Relaxed structures: amorphous SiO2/HfO2 with an oxide layer of 75% Dy and 25% Mo

Each slab has the added oxide between SiO2 below and HfO2 above. Learned potentials melted, quenched and relaxed it. DFT then relaxed only its middle, for up to 12 steps.

A slab (Dy6Hf24Mo2O111Si24), relaxed in r2SCAN:
167
Lattice="10.5 0 0 0 10.5 0 0 0 30" pbc="T T F"
O 4.976 3.59 5.45
O 7.311 4.863 5.502
O 5.118 6.359 5.511
O 6.064 8.851 5.563
O 5.819 0.955 5.652
O 8.28 0.032 5.783
O 0.345 1.408 5.829
O 8.697 2.614 5.756
O 3.318 1.573 5.929
Si 5.746 4.946 5.967
Si 4.845 2.131 6.202
Si 5.002 7.804 6.24
O 3.46 8.271 6.166
Si 6.719 10.214 6.187
Si 9.296 1.217 6.333
Si 8.514 4.124 6.314
O 9.864 5.05 6.26
Si 1.825 1.175 6.507
O 1.703 10.051 6.512
O 1.164 7.209 6.718
Si 2.095 8.552 6.992
Si 0.31 5.913 7.292
O 5.679 4.941 7.599
O 5.481 2.404 7.713
O 1.847 2.175 7.795
O 7.958 3.794 7.811
O 5.318 7.782 7.84
O 6.62 9.999 7.825
O 9.252 0.925 7.962
O 1.253 4.799 8.024
Si 6.4 3.652 8.284
O 9.771 6.56 8.317
O 2.117 8.838 8.591
Si 1.799 3.466 8.773
Si 5.643 9.071 8.774
O 8.858 8.914 8.991
O 3.338 3.781 9.118
O 4.357 10.012 9.092
Si 8.949 0.075 9.284
Si 9.458 7.524 9.563
O 5.943 3.845 9.842
Si 2.959 9.547 9.762
O 7.649 0.875 9.896
O 1.005 2.825 10.041
Si 4.4 4.247 10.222
O 2.256 0.381 10.284
O 10.176 0.394 10.323
O 6.201 8.633 10.272
O 4.168 5.854 10.385
O 8.481 6.593 10.485
O 0.175 7.999 10.509
Si 0.992 1.327 10.734
O 3.311 8.425 10.938
Si 3.368 6.807 11.412
Si 7.415 1.102 11.5
O 3.961 3.478 11.595
O 1.804 6.426 11.651
O 5.925 1.567 11.869
Si 6.61 8.828 11.851
O 7.767 9.982 11.925
Si 0.672 7.562 12
Si 8.474 6.411 12.093
O 0.959 1.462 12.307
O 8.527 1.883 12.308
O 7.319 7.492 12.563
O 8.106 4.978 12.69
O 9.899 6.841 12.709
O 3.635 0.877 12.801
O 4.048 6.755 12.848
O 1.162 8.808 12.888
Mo 4.492 2.345 12.98
O 5.547 9.148 13.001
Dy 9.833 0.468 13.156
O 5.863 3.858 13.429
Dy 3.388 9.099 13.513
Si 7.306 4.354 13.966
O 3.503 3.179 14.306
O 7.94 10.37 14.541
O 5.547 1.578 14.584
Dy 4.398 5.316 14.565
O 8.182 3.359 14.891
O 6.765 5.626 14.913
Dy 6.721 7.943 14.903
O 2.772 10.36 15.083
O 4.133 7.643 15.22
O 10.272 1.241 15.252
Mo 6.704 0.637 15.497
O 8.725 7.929 15.644
Hf 1.141 10.46 16.049
O 5.82 9.761 16.063
O 2.82 5.452 16.257
O 1.191 8.374 16.353
Hf 9.421 2.854 16.468
O 5.095 4.146 16.497
O 0.601 3.859 16.715
Hf 2.907 7.342 16.692
Dy 3.019 3.199 16.778
O 6.283 7.106 16.888
O 7.311 1.465 17.023
Hf 6.604 5.137 17.194
Hf 9.638 8.117 17.284
O 1.829 1.12 17.455
O 8.45 4.346 17.487
O 10.095 10.039 17.592
O 4.401 2.195 18.33
O 0.28 6.637 18.314
O 3.913 7.515 18.407
O 10.044 2.323 18.488
O 8.151 8.079 18.591
Hf 0.539 4.547 18.664
Hf 6.236 7.831 18.75
Hf 5.996 1.193 18.809
O 5.575 9.742 18.786
O 2.314 3.727 18.929
O 5.897 5.768 19
Hf 0.67 0.453 19.078
O 1.604 8.926 19.248
O 7.21 2.388 19.697
Si 0.952 7.45 19.679
O 2.063 6.275 19.931
Hf 4.068 6.057 20.13
Dy 3.677 9.566 20.084
O 2.298 0.905 20.151
Hf 3.506 2.522 20.216
Hf 9.025 2.565 20.285
O 10.168 4.217 20.43
O 10.014 0.882 20.644
O 4.909 0.997 20.59
O 4.547 4.214 20.68
O 10.354 7.738 20.731
O 5.014 7.762 20.666
O 3.651 2.562 22.343
O 8.902 2.558 22.342
O 3.653 6.055 22.338
O 8.901 6.06 22.338
O 3.651 9.571 22.335
O 8.899 9.57 22.334
O 0.926 2.56 22.541
O 6.177 2.557 22.532
O 0.923 6.057 22.535
O 6.175 6.053 22.538
O 0.924 9.562 22.531
O 6.173 9.556 22.535
Hf 5.058 0.807 22.824
Hf 10.308 0.81 22.826
Hf 5.058 4.303 22.829
Hf 10.31 4.307 22.829
Hf 5.064 7.805 22.825
Hf 10.311 7.81 22.822
Hf 2.394 2.558 23.929
Hf 7.641 2.554 23.924
Hf 2.396 6.057 23.92
Hf 7.646 6.054 23.923
Hf 2.395 9.562 23.919
Hf 7.646 9.559 23.92
O 3.684 0.81 24.297
O 6.491 0.807 24.349
O 8.933 0.806 24.299
O 3.686 4.309 24.301
O 8.934 4.309 24.297
O 1.249 7.81 24.343
O 3.688 7.811 24.29
O 6.499 7.805 24.35
O 8.938 7.811 24.291
O 1.242 0.807 24.353
O 1.245 4.311 24.355
O 6.494 4.303 24.354

A slab (Dy6Hf24Mo2O111Si24), relaxed in r2SCAN:
167
Lattice="10.5 0 0 0 10.5 0 0 0 31" pbc="T T F"
O 4.485 0.013 5.454
O 4.401 7.62 5.517
O 4.502 2.638 6.001
O 2.312 8.982 6.094
Si 3.951 9.093 6.053
O 3.802 5.15 6.196
Si 5.057 1.201 6.451
O 6.688 1.162 6.616
O 2.048 3.235 6.829
Si 3.596 3.694 6.845
Si 4.222 6.594 6.798
O 0.42 6.954 7.231
Si 1.615 8.083 7.303
O 8.996 0.065 7.503
O 10.227 4.294 7.454
O 5.656 6.439 7.54
O 4.698 9.013 7.517
O 8.428 6.353 7.729
O 2.917 7.122 7.712
Si 7.608 0.792 7.932
Si 0.862 3.185 7.929
O 4.47 0.941 7.968
Si 9.959 5.845 7.97
O 0.477 1.61 8.112
O 0.916 9.347 8.104
Si 10.395 0.1 8.365
O 4.059 3.789 8.392
Si 6.963 6.134 8.432
O 6.933 4.547 8.723
Si 5.059 10.08 8.665
O 8.03 2.126 8.804
O 6.671 10.283 8.831
O 1.39 3.783 9.355
O 10.304 5.847 9.566
Si 7.531 3.39 9.665
O 7.02 7.018 9.811
Si 4.478 3.292 9.932
O 4.112 9.838 9.944
O 9.994 10.381 9.942
Si 0.054 4.379 10.209
O 3.87 1.862 10.285
O 9.018 3.781 10.343
O 6.076 3.1 10.384
O 0.985 8.371 10.906
Si 3.622 0.482 11.025
O 3.705 4.249 10.996
Si 10.177 9.304 11.144
Si 7.335 7.608 11.311
O 8.762 8.483 11.379
O 2.071 0.578 11.484
O 0.815 4.284 11.637
O 2.338 6.259 11.576
O 6.067 8.555 11.704
Si 2.463 4.721 11.895
Si 1.893 7.705 12.125
O 3.376 8.372 12.246
O 4.586 0.135 12.295
O 7.42 6.465 12.433
Si 4.797 9.031 12.591
O 0.005 10.047 12.6
Si 1.387 0.498 12.992
O 8.513 2.753 12.95
O 2.51 4.201 13.409
O 0.964 7.656 13.414
O 0.722 1.796 13.655
Dy 10.366 3.785 13.674
O 6.226 1.38 13.802
O 2.51 10.488 13.987
O 5.111 8.819 14.173
Mo 7.802 1.895 14.354
O 9.368 5.716 14.444
Hf 7.459 5.938 14.386
Dy 9.813 8.598 14.408
O 6.51 4.256 14.5
O 8.729 0.404 14.605
O 7.536 8.044 14.979
Dy 4.228 0.842 15.072
Si 2.819 4.161 15.07
O 4.055 3.113 15.343
O 9.197 3.034 15.415
O 3.247 5.612 15.53
Si 6.062 8.609 15.501
O 1.272 3.779 15.587
O 0.382 9.86 15.838
Dy 0.278 1.568 16.061
O 6.813 2.039 16.12
O 0.391 7.319 16.17
O 5.937 10.049 16.203
O 2.904 8.594 16.348
Hf 5.989 3.837 16.427
O 2.515 1.117 16.483
O 5.609 7.433 16.536
O 7.43 5.499 16.56
Dy 9.854 5.177 16.657
Mo 1.269 8.656 16.949
Dy 3.668 6.507 17.409
Hf 6.752 0.688 17.805
O 4.707 1.53 17.794
O 4.791 4.64 17.847
O 8.692 0.694 17.931
Si 3.054 1.253 18.013
Hf 7.133 7.012 18.085
O 0.689 1.655 18.226
O 9.427 3.755 18.18
O 9.106 6.827 18.17
O 1.058 5.326 18.283
O 6.783 3.089 18.359
O 1.98 7.567 18.455
O 0.137 9.121 18.452
O 7.046 8.966 18.646
O 2.848 10.298 18.748
O 2.844 2.715 18.774
Hf 0.793 3.498 19.141
O 4.573 7.542 19.312
Hf 10.102 0.369 19.364
Hf 4.93 3.088 19.441
Hf 0.164 6.874 19.454
O 6.949 5.726 19.582
Hf 8.124 3.832 19.731
O 6.286 0.811 19.782
Hf 3.032 8.737 20.102
O 9.584 2.329 20.369
O 10.072 5.099 20.412
O 4.153 4.703 20.558
Hf 7.033 9.692 20.63
O 1.217 7.996 20.837
O 8.97 9.838 20.771
O 6.591 3.235 20.89
Hf 5.283 6.372 20.89
O 0.952 0.313 20.995
O 1.5 3.322 20.959
O 4.197 2.167 21.172
O 3.808 9.949 21.402
O 6.577 7.957 21.457
O 9.357 7.226 21.574
O 3.73 7.278 21.825
Hf 0.351 2.004 22.087
Hf 3.093 3.734 22.146
Hf 10.402 8.996 22.342
Hf 5.748 2.04 22.466
Hf 10.488 5.583 22.481
O 6.355 5.722 22.508
O 6.568 10.433 22.596
O 2.024 5.304 22.74
Hf 2.927 0.212 22.975
O 10.117 3.637 23.022
O 10.076 0.469 23.118
O 2.175 2.141 23.148
Hf 7.79 7.256 23.057
O 4.809 3.764 23.25
O 7.597 2.344 23.313
O 1.642 9.268 23.279
O 0.555 7.178 23.527
Hf 2.646 7.336 23.531
O 8.732 8.935 23.674
O 4.643 0.955 23.799
O 8.853 5.678 23.763
Hf 8.365 0.593 24.233
O 3.763 9.069 24.231
Hf 5.683 9.52 24.213
Hf 5.451 5.478 24.273
Hf 8.489 3.72 24.448
O 6.249 7.548 24.383
O 3.696 6.209 24.775
O 6.835 4.479 25.247
O 9.088 2.065 25.352
O 6.923 10.401 25.403

A slab (Dy6Hf24Mo2O111Si24), relaxed in r2SCAN:
167
Lattice="10.5 0 0 0 10.5 0 0 0 30" pbc="T T F"
O 0.985 2.749 5.414
O 1.237 5.369 5.54
O 4.037 5.784 5.612
O 2.121 0.061 5.788
O 10.129 0.573 5.788
O 2.299 7.861 5.765
O 9.185 4.072 5.996
Si 1.067 1.28 6.123
Si 0.334 4.105 6.111
O 6.572 4.59 6.099
Si 2.515 6.272 6.088
O 8.583 8.67 6.093
O 7.373 2.01 6.176
O 6.233 7.219 6.159
Si 5.492 5.781 6.425
Si 7.741 3.559 6.627
O 6.373 9.893 6.632
Si 1.964 9.177 6.663
Si 9.562 9.841 6.701
Si 7.108 8.425 6.792
Si 7.122 0.737 7.191
O 0.416 9.106 7.213
O 8.574 0.166 7.718
O 1.441 1.63 7.692
O 0.587 4.054 7.712
O 2.531 6.176 7.706
O 5.068 5.57 7.986
O 2.905 9.26 7.989
O 7.752 3.458 8.283
O 3.155 3.699 8.256
O 6.284 1.317 8.447
Si 1.657 3.068 8.428
O 7.347 8.009 8.351
Si 3.575 5.255 8.54
Si 6.836 2.552 9.33
Si 2.953 9.796 9.518
O 3.794 0.677 9.784
Si 8.147 7.936 9.779
O 1.192 2.896 9.928
O 5.376 3.031 9.925
O 9.549 8.752 9.855
O 8.525 6.376 10.042
O 3.437 5.787 10.053
O 1.437 9.96 10.08
O 3.664 8.524 10.254
O 1.301 7.387 10.469
O 7.634 1.958 10.631
Si 4.424 1.896 10.676
Si 2.89 7.164 10.722
Si 0.456 8.797 10.705
O 7.203 8.357 11.045
O 3.25 2.681 11.419
Si 1.686 3.028 11.447
O 9.361 4.212 11.419
Si 8.521 5.635 11.464
O 5.396 1.31 11.846
O 1.489 4.612 11.923
Si 7 1.431 12.058
O 7.074 5.484 12.078
O 3.232 7.045 12.293
O 0.24 9.025 12.267
O 0.761 2.201 12.428
Si 10.492 4.784 12.472
Si 6.844 8.903 12.526
O 7.446 10.436 12.547
O 9.707 6.261 12.569
O 5.234 8.782 12.767
O 7.497 2.447 13.237
Si 4.145 7.768 13.403
O 4.341 3.37 13.667
Dy 6.449 4.422 13.745
O 7.419 8.064 13.793
Dy 9.791 2.011 13.909
O 10.297 4.25 13.999
Dy 0.804 8.819 14.287
O 4.66 6.554 14.405
O 3.14 8.537 14.445
O 0.703 0.453 14.576
O 7.817 5.274 15.152
Hf 9.801 5.886 15.216
O 1.231 6.745 15.16
Mo 3.907 3.187 15.33
O 9.375 8.036 15.332
Si 7.757 8.371 15.391
O 2.774 4.446 15.692
O 7.007 9.771 15.726
O 3.361 1.473 15.838
Hf 3.148 6.803 15.836
O 5.496 3.606 15.989
O 10.21 2.238 16.055
Hf 1.342 1.016 16.364
O 7.297 7.447 16.698
Dy 5.13 10.086 16.744
O 10.291 4.992 16.797
O 1.145 9.692 16.939
Dy 6.595 5.26 17.136
O 3.531 8.41 17.118
O 4.383 5.938 17.174
O 7.947 3.573 17.555
Hf 9.964 3.303 17.746
O 1.291 2.283 18.048
O 5.827 1.012 18.225
O 5.688 8.851 18.473
O 8.863 6.278 18.604
O 9.057 1.552 18.706
O 2.104 6.925 18.677
Hf 1.927 9.064 18.718
O 2.976 0.352 18.814
Hf 4.341 7.234 18.789
Hf 7.476 7.858 18.828
Hf 7.144 2.318 18.927
O 6.147 6.408 19.011
O 5.683 3.776 19.144
O 0.136 4.468 19.507
O 0.283 9.546 19.661
Hf 2.127 1.876 19.82
O 2.791 3.821 19.843
O 7.831 9.494 19.838
O 3.599 8.719 20.022
Hf 1.799 5.598 20.106
Dy 5.137 10.389 20.096
Hf 9.309 0.259 20.22
O 8.147 4.093 20.208
Mo 9.089 5.551 20.241
O 3.865 5.995 20.528
O 7.284 1.469 20.737
Hf 4.659 4.042 20.673
O 7.819 6.876 20.746
O 0.401 1.604 20.763
O 4.05 1.897 20.765
O 0.209 6.624 20.796
O 2.1 0.217 22.368
O 5.609 0.22 22.365
O 9.11 0.22 22.361
O 2.098 5.469 22.369
O 5.607 5.473 22.365
O 9.104 5.473 22.372
O 2.102 2.741 22.567
O 5.605 2.745 22.558
O 9.103 2.747 22.559
O 2.112 7.994 22.564
O 5.612 7.997 22.556
O 9.115 7.995 22.564
Hf 7.357 1.629 22.847
Hf 0.351 1.627 22.851
Hf 3.855 1.629 22.853
Hf 0.361 6.877 22.858
Hf 3.861 6.88 22.851
Hf 7.361 6.88 22.852
Hf 5.606 4.214 23.947
Hf 5.614 9.462 23.948
Hf 9.114 9.465 23.948
Hf 2.103 4.212 23.953
Hf 9.104 4.213 23.953
Hf 2.113 9.462 23.953
O 0.356 0.251 24.322
O 3.858 0.253 24.321
O 7.365 0.253 24.316
O 0.355 5.502 24.33
O 3.854 5.504 24.319
O 7.352 5.505 24.325
O 0.349 3.06 24.38
O 3.857 3.064 24.378
O 7.353 3.063 24.375
O 0.366 8.31 24.385
O 3.868 8.312 24.379
O 7.361 8.313 24.377

A slab (Dy6Hf24Mo2O111Si24), relaxed in r2SCAN:
167
Lattice="10.5 0 0 0 10.5 0 0 0 30" pbc="T T F"
O 5.09 1.649 5.476
O 2.459 2.173 5.492
O 3.092 10.142 5.459
O 7.808 2.2 5.741
O 2.63 7.328 5.766
Si 3.602 1.123 5.961
O 6.095 4.151 6.003
O 10.441 2.784 6.056
O 2.141 4.635 6.149
O 9.418 0.23 6.219
Si 6.279 2.517 6.193
O 0.182 6.115 6.211
Si 3.26 8.761 6.309
Si 1.507 3.139 6.388
Si 9.194 1.832 6.517
Si 1.749 6.162 6.542
O 4.846 8.746 6.532
O 8.343 5.433 6.648
O 9.32 8.074 6.776
O 6.265 6.781 6.948
Si 6.777 5.261 6.993
Si 9.443 6.507 7.147
O 7.219 9.412 7.071
Si 8.832 9.543 7.172
Si 6.088 8.315 7.438
O 3.617 1.126 7.592
O 6.202 2.205 7.792
O 2.619 8.9 7.787
O 1.699 2.822 7.983
O 8.988 1.961 8.142
O 1.749 6.509 8.149
O 6.53 4.688 8.493
Si 3.077 2.262 8.619
O 4.138 3.494 8.719
O 9.324 9.931 8.671
O 9.465 6.393 8.779
Si 5.746 3.326 8.87
Si 2.61 7.685 8.861
O 5.972 8.357 9.071
O 3.969 6.852 9.175
Si 9.165 0.9 9.354
Si 0.231 6.614 9.913
O 1.34 7.889 9.9
O 0.065 1.332 9.989
Si 5.266 7.312 10.136
O 2.646 1.944 10.176
O 0.86 5.249 10.437
O 8.021 0.952 10.472
O 6.079 3.314 10.451
O 6.197 6.05 10.608
Si 1.319 1.319 10.943
O 1.667 10.264 11.207
Si 5.668 4.66 11.306
O 4.092 4.793 11.409
O 10.046 7.222 11.446
O 4.789 8.017 11.465
O 5.744 0.992 11.807
Dy 2.175 4.227 11.808
Si 7.357 0.57 11.923
O 1.009 2.285 12.214
O 7.395 9.514 12.276
O 2.004 7.789 12.38
Si 2.231 9.447 12.453
O 3.751 9.958 12.749
O 6.335 4.447 12.768
Si 4.697 0.814 13.011
O 8.048 1.424 13.134
Mo 0.362 7.162 13.062
O 3.722 2.062 13.239
O 0.559 5.473 13.152
Dy 5.789 8.533 13.294
Dy 9.814 2.538 13.822
O 1.351 9.717 13.77
O 2.87 4.538 14.009
O 7.153 6.552 14.033
Si 7.132 4.869 14.088
O 8.588 4.258 14.204
O 5.493 0.246 14.301
O 9.543 7.675 14.26
O 4.057 7.952 14.707
Hf 2.99 2.698 14.988
Hf 3.216 6.173 15.073
O 1.514 7.191 15.05
Si 8.089 7.42 15.07
O 7.34 8.809 15.183
Dy 7.4 0.522 15.427
O 9.532 1.027 15.377
O 1.019 2.748 15.38
O 6.207 4.649 15.418
Hf 2.597 9.365 15.398
O 2.675 0.806 15.735
O 4.429 2.998 16.261
O 8.535 6.681 16.428
O 0.846 9.552 16.416
Hf 0.582 1.111 16.59
Si 5.867 3.596 16.637
O 7.004 2.439 16.739
O 3.272 5.577 16.844
Dy 0.099 7.594 16.797
O 3.558 9.078 17.197
O 7.351 0.08 17.602
O 9.929 1.459 18.147
O 5.964 4.388 18.059
O 0.826 4.245 18.303
O 1.395 7.098 18.376
Dy 7.735 5.75 18.496
O 6.527 7.628 18.474
O 1.822 0.51 18.566
O 4.708 0.735 18.554
Mo 3.435 10.128 18.639
Hf 7.756 1.897 18.725
Hf 2.515 5.222 18.682
O 9.489 8.368 18.653
O 8.619 3.671 19.006
Hf 7.717 9.246 18.962
O 3.473 3.558 19.302
O 4.042 6.009 19.784
O 8.594 0.402 19.912
O 9.354 6 19.881
O 3.79 8.974 19.946
Hf 0.131 0.584 19.965
Hf 5.167 4.072 20.038
Hf 10.341 4.127 19.968
Hf 0.281 7.421 20.03
Hf 5.297 7.504 20.104
O 6.465 2.474 20.199
O 0.792 2.339 20.526
O 1.316 5.658 20.522
O 6.489 5.757 20.468
O 0.957 9.298 20.509
O 6.574 9.108 20.568
O 5.216 0.524 22.179
O 10.466 0.529 22.167
O 5.212 4.019 22.181
O 10.462 4.025 22.168
O 5.213 7.515 22.18
O 10.464 7.527 22.169
O 2.496 0.524 22.363
O 7.744 0.522 22.373
O 2.491 4.028 22.365
O 7.739 4.019 22.381
O 2.493 7.526 22.365
O 7.742 7.521 22.376
Hf 1.378 2.275 22.646
Hf 1.377 5.776 22.649
Hf 1.378 9.276 22.649
Hf 6.627 2.269 22.668
Hf 6.627 5.77 22.667
Hf 6.63 9.271 22.663
Hf 3.962 0.522 23.76
Hf 9.219 0.523 23.758
Hf 3.96 4.023 23.761
Hf 9.219 4.02 23.76
Hf 3.961 7.522 23.761
Hf 9.217 7.522 23.759
O 0.014 2.275 24.125
O 5.257 2.269 24.14
O 0.013 5.773 24.126
O 5.258 5.768 24.14
O 0.013 9.278 24.124
O 5.257 9.272 24.13
O 2.815 2.275 24.176
O 8.072 2.269 24.193
O 2.815 5.777 24.181
O 8.073 5.773 24.189
O 2.814 9.274 24.183
O 8.071 9.274 24.189

A slab (Dy6Hf24Mo2O111Si24), relaxed in r2SCAN:
167
Lattice="10.5 0 0 0 10.5 0 0 0 30" pbc="T T F"
O 4.387 8.602 5.394
O 2.157 7.042 5.534
O 7.006 9.18 5.559
O 1.742 9.541 5.612
O 4.971 0.527 5.804
O 9.665 8.575 5.822
Si 2.89 8.423 5.97
Si 5.517 9.542 6.111
O 5.868 2.868 6.249
O 10.315 5.756 6.214
O 10.125 0.453 6.342
O 2.182 4.626 6.274
O 7.888 6.806 6.318
O 8.047 4.34 6.418
Si 8.16 8.385 6.393
Si 0.329 9.527 6.432
Si 1.388 6 6.511
O 3.144 2.26 6.557
Si 4.702 1.822 6.715
O 0.4 2.81 6.732
Si 8.85 5.644 6.883
Si 1.938 3.24 7.037
Si 7.188 3.207 7.14
Si 9.874 1.693 7.314
O 8.286 2.009 7.296
O 3.113 8.473 7.587
O 5.635 9.435 7.724
O 1.496 6.551 8.043
O 8.072 8.752 7.987
O 0.643 9.047 7.97
O 4.987 1.571 8.308
O 8.966 5.626 8.506
Si 1.843 8.073 8.511
O 1.97 3.516 8.621
O 6.578 3.609 8.61
O 10.328 1.296 8.798
Si 6.776 9.222 8.851
Si 5.438 2.702 9.403
O 7.003 10.453 9.847
O 4.103 3.45 9.906
O 6.448 7.974 9.859
Si 9.416 5.926 10.048
O 2.279 8.452 10.007
Si 2.528 3.084 10.069
Si 0.395 1.036 10.249
O 1.965 1.537 10.293
O 10.269 7.333 10.312
O 0.12 9.964 10.517
O 4.481 10.006 10.489
O 5.854 1.932 10.767
O 10.214 4.769 10.822
O 8.025 6.106 10.848
Si 5.839 0.326 10.948
Si 3.411 8.921 11.058
Si 7.264 7.473 11.158
O 9.974 1.852 11.29
O 2.034 3.928 11.341
Si 10.083 8.65 11.257
O 8.432 8.646 11.518
O 4.001 7.522 11.577
Si 0.725 4.519 12.094
O 6.345 7.239 12.438
O 2.787 9.67 12.373
O 6.111 10.404 12.476
O 0.254 8.834 12.751
Si 10.211 1.84 12.909
Si 4.787 6.992 12.891
O 1.007 0.88 13.126
O 1.014 5.747 13.062
O 0.15 3.397 13.202
Si 1.45 9.842 13.334
O 4.33 5.619 13.548
Dy 7.961 9.851 13.556
O 8.988 1.212 13.697
O 8.518 7.673 13.995
O 4.545 7.953 14.197
Dy 4.472 10.152 14.292
O 3.712 1.813 14.432
O 1.995 9.63 14.807
Dy 1.079 5.33 15.142
O 6.603 9.832 15.138
O 6.538 5.853 15.151
Mo 8.088 6.632 15.34
Hf 4.184 6.313 15.532
O 3.142 4.315 15.745
O 9.444 5.514 15.665
O 2.329 6.863 15.891
Mo 3.501 2.52 16.022
O 4.294 9.875 16.392
O 2.102 1.639 16.68
O 7.998 7.811 16.662
O 5.036 2.189 16.77
O 5.154 7.319 16.943
Hf 6.096 9.227 16.971
Dy 2.17 9.617 17.091
O 6.661 0.26 18.194
O 0.339 0.296 18.362
O 0.267 8.238 18.535
O 0.137 5.641 18.57
O 6.851 5.662 18.639
O 3.177 8.332 18.627
O 3.372 0.421 18.657
Dy 8.748 1.703 18.727
O 0.079 2.93 18.655
O 6.859 2.857 18.734
O 3.421 2.967 18.664
O 3.455 5.732 18.67
Dy 8.755 6.882 18.829
O 6.737 8.28 18.759
Hf 5.164 1.695 18.957
Hf 5.214 6.778 19.049
Hf 1.708 1.694 19.051
Hf 1.718 6.804 19.12
O 8.71 0.109 20.12
Hf 0.008 9.517 20.121
Hf 3.46 4.289 20.244
Hf 6.995 4.266 20.196
Hf 10.446 4.274 20.192
Hf 3.439 9.557 20.263
Hf 6.983 9.568 20.26
O 5.248 0.174 20.373
O 8.732 5.355 20.373
O 1.678 0.187 20.517
O 5.202 5.359 20.52
O 8.73 2.866 20.623
O 1.717 5.4 20.567
O 8.736 8.174 20.617
O 5.123 2.843 20.654
O 1.724 2.889 20.69
O 1.685 8.12 20.707
O 5.076 8.106 20.655
O 3.441 4.024 22.338
O 6.943 4.02 22.337
O 10.441 4.023 22.337
O 3.448 9.269 22.333
O 6.942 9.272 22.336
O 10.449 9.274 22.333
O 3.444 1.495 22.524
O 6.939 1.495 22.529
O 10.442 1.498 22.531
O 3.442 6.744 22.534
O 6.946 6.742 22.526
O 10.438 6.746 22.532
Hf 1.693 2.613 22.817
Hf 5.191 2.615 22.819
Hf 8.69 2.612 22.819
Hf 1.691 7.86 22.816
Hf 5.195 7.861 22.818
Hf 8.691 7.862 22.817
Hf 3.444 0.025 23.915
Hf 6.941 0.027 23.919
Hf 10.443 0.025 23.917
Hf 3.439 5.274 23.924
Hf 6.942 5.276 23.921
Hf 10.437 5.275 23.922
O 1.696 1.171 24.34
O 5.19 1.176 24.347
O 8.69 1.175 24.346
O 1.689 3.979 24.293
O 5.189 3.982 24.294
O 8.69 3.982 24.292
O 1.686 6.421 24.346
O 5.195 6.424 24.345
O 1.696 9.229 24.288
O 5.196 9.232 24.29
O 8.696 9.235 24.285
O 8.688 6.427 24.352
